Relaxed structures: P-3m1 Ge2Sb2Te5(0001) on R-3m SnSb2Te4(0001)

1 cell of Ge2Sb2Te5(0001) on 1 of SnSb2Te4(0001), with [1-210] along [1-210]; the film is strained by +2.1% and +2.1% in the plane and −2.0% along its normal. The learned potential PET-MAD placed the film on the substrate, for up to three pairs of terminations. DFT then relaxed up to 6 Å on each side of the interface, with the rest of the substrate held and the rest of the film rigid, and the same atoms of each slab alone.

The interface (4 Ge, 8 Sb, 2 Sn and 18 Te atoms), relaxed in r2SCAN+rVV10:
32
Lattice="4.3329 0 0 -2.1665 3.7524 0 0 0 76.8" pbc="T T F"
Te 2.168 1.255 8.87
Sb 0.004 0.007 10.535
Te -0.002 2.504 12.519
Sn 2.167 1.251 14.392
Te 0 0 16.273
Sb 0 2.502 18.248
Te 2.167 1.251 19.905
Te 0 0 22.982
Sb 0 2.502 24.639
Te 2.167 1.251 26.614
Sn 0 0 28.495
Te 0.009 2.498 30.388
Sb 2.143 1.265 32.356
Te -2.155 3.747 34.03
Te -0.023 2.521 36.979
Sb 2.17 1.256 38.659
Te 4.31 0.02 40.635
Ge -0.008 2.512 42.289
Te 2.162 1.259 43.981
Ge 4.325 0.01 45.673
Te -0.005 2.511 47.302
Sb 2.16 1.26 49.29
Te -0.005 0.009 50.952
Te -0.006 2.51 53.985
Sb 2.159 1.26 55.647
Te 4.327 0.009 57.636
Ge -0.008 2.512 59.265
Te 2.162 1.259 60.957
Ge 4.325 0.01 62.649
Te -0.005 2.513 64.284
Sb 2.159 1.266 66.262
Te -0.004 0.013 67.927

The strained slab of P-3m1 Ge2Sb2Te5(0001) alone (4 Ge, 4 Sb and 10 Te atoms), relaxed in r2SCAN+rVV10:
18
Lattice="4.3329 0 0 -2.1665 3.7524 0 0 0 44.8" pbc="T T F"
Te -0.044 2.533 6.924
Sb 2.163 1.259 8.592
Te 4.285 0.032 10.565
Ge -0.025 2.52 12.22
Te 2.145 1.267 13.912
Ge 4.309 0.018 15.604
Te -0.022 2.519 17.234
Sb 2.143 1.268 19.222
Te 4.311 0.017 20.884
Te -0.023 2.518 23.916
Sb 2.142 1.268 25.579
Te 4.311 0.017 27.567
Ge -0.025 2.52 29.197
Te 2.145 1.267 30.889
Ge 4.309 0.018 32.581
Te -0.022 2.521 34.215
Sb 2.143 1.275 36.193
Te 4.312 0.021 37.858
